Relaxed structures: R-3m Bi2Te2S(0001) on R-3m KPrO2(10-14)

7 cells of Bi2Te2S(0001) on 4 of KPrO2(10-14), with [10-10] along [1-210]; the film is strained by +0.6% and −1.1% in the plane and −0.1% along its normal. The learned potential PET-MAD placed the film on the substrate, for up to three pairs of terminations. DFT then relaxed up to 6 Å on each side of the interface, with the rest of the substrate held and the rest of the film rigid, and the same atoms of each slab alone.

The interface (42 Bi, 28 K, 56 O, 28 Pr, 21 S and 42 Te atoms), relaxed in r2SCAN+rVV10:
217
Lattice="-7.2941 0 0 -3.6471 -15 0 0 0 60.48" pbc="T T F"
K -7.289 -10.683 6.936
K -3.642 -10.683 6.936
K -7.289 -3.183 6.936
K -3.642 -3.183 6.936
O -9.12 -8.507 7.047
O -5.473 -8.507 7.047
O -5.473 -1.007 7.047
O -1.826 -1.007 7.047
Pr -7.297 -14.536 7.113
Pr -3.65 -14.536 7.113
Pr -7.297 -7.035 7.113
Pr -3.65 -7.035 7.113
O -9.119 -12.867 7.302
O -5.472 -12.867 7.302
O -5.472 -5.367 7.302
O -1.825 -5.367 7.302
O -7.293 -14.254 9.464
O -3.646 -14.254 9.464
O -7.293 -6.754 9.464
O -3.646 -6.754 9.464
Pr -9.121 -12.623 9.671
Pr -5.474 -12.623 9.671
K -9.115 -8.912 9.727
K -5.468 -8.912 9.727
Pr -5.474 -5.123 9.671
Pr -1.827 -5.123 9.671
K -5.468 -1.413 9.727
K -1.821 -1.413 9.727
O -7.295 -11.046 9.913
O -3.647 -11.046 9.913
O -7.295 -3.546 9.913
O -3.647 -3.546 9.913
O -9.118 -12.44 12.166
O -5.471 -12.44 12.166
O -5.471 -4.94 12.166
O -1.823 -4.94 12.166
K -7.294 -14.594 12.355
K -3.647 -14.594 12.355
Pr -7.294 -10.844 12.355
Pr -3.647 -10.844 12.355
K -7.294 -7.094 12.355
K -3.647 -7.094 12.355
Pr -7.294 -3.344 12.355
Pr -3.647 -3.344 12.355
O -9.118 -9.247 12.544
O -5.471 -9.247 12.544
O -5.471 -1.747 12.544
O -1.823 -1.747 12.544
O -7.294 -10.667 14.779
O -3.647 -10.667 14.779
O -7.294 -3.167 14.779
O -3.647 -3.167 14.779
K -9.118 -12.82 14.968
K -5.471 -12.82 14.968
Pr -9.118 -9.07 14.968
Pr -5.471 -9.07 14.968
K -5.471 -5.32 14.968
K -1.823 -5.32 14.968
Pr -5.471 -1.57 14.968
Pr -1.823 -1.57 14.968
O -7.294 -14.974 15.157
O -3.647 -14.974 15.157
O -7.294 -7.474 15.157
O -3.647 -7.474 15.157
O -9.118 -8.893 17.393
O -5.471 -8.893 17.393
O -5.471 -1.393 17.393
O -1.823 -1.393 17.393
Pr -7.294 -14.797 17.582
Pr -3.647 -14.797 17.582
K -7.294 -11.047 17.582
K -3.647 -11.047 17.582
Pr -7.294 -7.297 17.582
Pr -3.647 -7.297 17.582
K -7.294 -3.547 17.582
K -3.647 -3.547 17.582
O -9.118 -13.2 17.771
O -5.471 -13.2 17.771
O -5.471 -5.7 17.771
O -1.823 -5.7 17.771
O -7.294 -14.628 20.017
O -3.648 -14.628 20.018
O -7.295 -7.126 20.017
O -3.646 -7.126 20.017
Pr -9.117 -13.063 20.229
Pr -5.471 -13.066 20.234
K -9.116 -9.266 20.204
K -5.471 -9.273 20.183
Pr -5.471 -5.566 20.235
Pr -1.824 -5.564 20.227
K -5.469 -1.767 20.197
K -1.826 -1.768 20.191
O -7.296 -11.422 20.448
O -3.647 -11.422 20.446
O -7.294 -3.921 20.448
O -3.649 -3.921 20.449
O -9.121 -12.854 22.59
O -5.473 -12.85 22.604
O -1.827 -5.36 22.592
O -5.474 -5.34 22.603
Pr -7.289 -11.207 22.756
Pr -3.654 -11.207 22.754
O -5.473 -9.697 22.818
Pr -7.306 -3.708 22.755
Pr -3.636 -3.712 22.755
O -1.827 -2.213 22.839
O -9.12 -9.711 22.891
K -7.277 -7.519 22.94
K -3.645 -7.527 22.94
O -5.473 -2.193 22.882
K -7.285 -0.018 22.932
K -3.642 -0.019 22.952
Te -5.388 -2.223 25.912
Te -9.039 -12.95 26.004
Te -5.376 -10.799 26.021
Te -9.032 -8.696 25.98
Te -5.391 -6.494 26.046
Te -1.732 -4.382 26.033
Te -1.739 -0.097 26.082
Bi -4.215 -12.93 27.815
Bi -7.854 -10.827 27.828
Bi -4.185 -8.627 27.803
Bi -7.882 -6.575 27.802
Bi -4.23 -4.309 27.821
Bi -7.809 -2.256 27.804
Bi -4.235 -0.116 27.817
S -6.636 -12.94 29.539
S -6.624 -8.671 29.545
S -2.985 -6.524 29.549
S -2.975 -2.231 29.543
S -2.949 -10.795 29.555
S -6.597 -4.365 29.558
S -6.611 -0.104 29.574
Bi -9.075 -12.946 31.289
Bi -5.428 -10.803 31.289
Bi -9.075 -8.66 31.289
Bi -5.428 -6.517 31.289
Bi -1.781 -4.375 31.289
Bi -5.427 -2.232 31.289
Bi -1.78 -0.089 31.289
Te -4.227 -12.948 33.069
Te -7.874 -10.805 33.069
Te -4.227 -8.662 33.069
Te -7.874 -6.519 33.069
Te -4.227 -4.376 33.069
Te -0.58 -2.233 33.069
Te -4.227 -0.09 33.069
Te -6.621 -12.944 36.224
Te -2.974 -10.801 36.224
Te -6.621 -8.658 36.224
Te -2.974 -6.515 36.224
Te -6.621 -4.372 36.224
Te -2.974 -2.23 36.224
Te -6.621 -0.087 36.224
Bi -9.068 -12.944 38.003
Bi -5.421 -10.801 38.003
Bi -9.068 -8.659 38.003
Bi -5.42 -6.516 38.003
Bi -1.774 -4.373 38.003
Bi -5.42 -2.23 38.003
Bi -1.774 -0.087 38.003
S -4.208 -12.946 39.735
S -7.855 -10.803 39.735
S -4.208 -8.66 39.735
S -7.855 -6.517 39.735
S -4.208 -4.374 39.735
S -0.561 -2.232 39.735
S -4.208 -0.089 39.735
Bi -6.643 -12.946 41.468
Bi -2.996 -10.803 41.468
Bi -6.643 -8.66 41.468
Bi -2.996 -6.517 41.468
Bi -6.643 -4.375 41.468
Bi -2.996 -2.232 41.468
Bi -6.643 -0.089 41.468
Te -9.09 -12.948 43.248
Te -5.443 -10.805 43.248
Te -9.09 -8.662 43.248
Te -5.443 -6.519 43.248
Te -1.796 -4.376 43.248
Te -5.443 -2.233 43.248
Te -1.796 -0.09 43.248
Te -4.189 -12.944 46.404
Te -7.836 -10.801 46.404
Te -4.189 -8.658 46.404
Te -7.836 -6.515 46.404
Te -4.189 -4.372 46.404
Te -0.542 -2.23 46.404
Te -4.189 -0.087 46.404
Bi -6.636 -12.944 48.182
Bi -2.989 -10.801 48.182
Bi -6.636 -8.659 48.182
Bi -2.989 -6.516 48.182
Bi -6.636 -4.373 48.182
Bi -2.989 -2.23 48.182
Bi -6.636 -0.087 48.182
S -9.075 -12.944 49.91
S -5.428 -10.801 49.91
S -9.075 -8.658 49.91
S -5.428 -6.515 49.91
S -1.781 -4.372 49.91
S -5.428 -2.229 49.91
S -1.78 -0.086 49.91
Bi -4.223 -12.942 51.658
Bi -7.87 -10.799 51.658
Bi -4.223 -8.656 51.658
Bi -7.87 -6.513 51.658
Bi -4.223 -4.37 51.658
Bi -0.576 -2.228 51.658
Bi -4.223 -0.085 51.658
Te -6.672 -12.947 53.437
Te -3.025 -10.804 53.437
Te -6.672 -8.661 53.437
Te -3.025 -6.518 53.437
Te -6.672 -4.375 53.437
Te -3.025 -2.232 53.437
Te -6.672 -0.089 53.437

The strained slab of R-3m Bi2Te2S(0001) alone (42 Bi, 21 S and 42 Te atoms), relaxed in r2SCAN+rVV10:
105
Lattice="-7.2941 0 0 -3.6471 -15 0 0 0 40.96" pbc="T T F"
Te -9.039 -12.948 6.78
Te -5.392 -10.805 6.78
Te -9.039 -8.662 6.78
Te -5.392 -6.519 6.78
Te -1.745 -4.376 6.78
Te -5.392 -2.233 6.78
Te -1.745 -0.09 6.78
Bi -4.196 -12.947 8.556
Bi -7.843 -10.804 8.556
Bi -4.196 -8.661 8.556
Bi -7.843 -6.518 8.556
Bi -4.196 -4.375 8.556
Bi -0.549 -2.233 8.556
Bi -4.196 -0.09 8.556
S -6.636 -12.95 10.305
S -2.989 -10.807 10.305
S -6.636 -8.664 10.305
S -2.989 -6.521 10.305
S -6.636 -4.378 10.305
S -2.989 -2.236 10.305
S -6.636 -0.093 10.305
Bi -9.081 -12.951 12.033
Bi -5.434 -10.808 12.033
Bi -9.081 -8.665 12.033
Bi -5.434 -6.522 12.033
Bi -1.787 -4.38 12.033
Bi -5.434 -2.237 12.033
Bi -1.787 -0.094 12.033
Te -4.234 -12.953 13.812
Te -7.881 -10.81 13.812
Te -4.234 -8.667 13.812
Te -7.881 -6.524 13.812
Te -4.234 -4.381 13.812
Te -0.587 -2.239 13.812
Te -4.233 -0.096 13.812
Te -6.627 -12.949 16.968
Te -2.98 -10.806 16.968
Te -6.627 -8.663 16.968
Te -2.98 -6.521 16.968
Te -6.627 -4.378 16.968
Te -2.98 -2.235 16.968
Te -6.627 -0.092 16.968
Bi -9.074 -12.949 18.747
Bi -5.427 -10.806 18.747
Bi -9.074 -8.664 18.747
Bi -5.427 -6.521 18.747
Bi -1.78 -4.378 18.747
Bi -5.427 -2.235 18.747
Bi -1.78 -0.092 18.747
S -4.214 -12.951 20.479
S -7.861 -10.808 20.479
S -4.214 -8.665 20.479
S -7.861 -6.522 20.479
S -4.214 -4.38 20.479
S -0.567 -2.237 20.479
S -4.214 -0.094 20.479
Bi -6.65 -12.951 22.212
Bi -3.003 -10.808 22.212
Bi -6.65 -8.665 22.212
Bi -3.002 -6.522 22.212
Bi -6.65 -4.38 22.212
Bi -3.002 -2.237 22.212
Bi -6.65 -0.094 22.212
Te -9.096 -12.953 23.991
Te -5.449 -10.81 23.991
Te -9.096 -8.667 23.991
Te -5.449 -6.524 23.991
Te -1.802 -4.381 23.991
Te -5.449 -2.239 23.991
Te -1.802 -0.096 23.991
Te -4.196 -12.949 27.147
Te -7.843 -10.806 27.147
Te -4.196 -8.663 27.147
Te -7.843 -6.521 27.147
Te -4.196 -4.378 27.147
Te -0.549 -2.235 27.147
Te -4.196 -0.092 27.147
Bi -6.643 -12.949 28.926
Bi -2.996 -10.806 28.926
Bi -6.643 -8.664 28.926
Bi -2.996 -6.521 28.926
Bi -6.643 -4.378 28.926
Bi -2.996 -2.235 28.926
Bi -6.643 -0.092 28.926
S -9.081 -12.949 30.654
S -5.434 -10.806 30.654
S -9.081 -8.663 30.654
S -5.434 -6.52 30.654
S -1.787 -4.377 30.654
S -5.434 -2.235 30.654
S -1.787 -0.092 30.654
Bi -4.229 -12.947 32.402
Bi -7.877 -10.804 32.402
Bi -4.229 -8.661 32.402
Bi -7.877 -6.519 32.402
Bi -4.229 -4.376 32.402
Bi -0.582 -2.233 32.402
Bi -4.229 -0.09 32.402
Te -6.678 -12.952 34.18
Te -3.031 -10.809 34.18
Te -6.678 -8.666 34.18
Te -3.031 -6.523 34.18
Te -6.678 -4.38 34.18
Te -3.031 -2.238 34.18
Te -6.678 -0.095 34.18
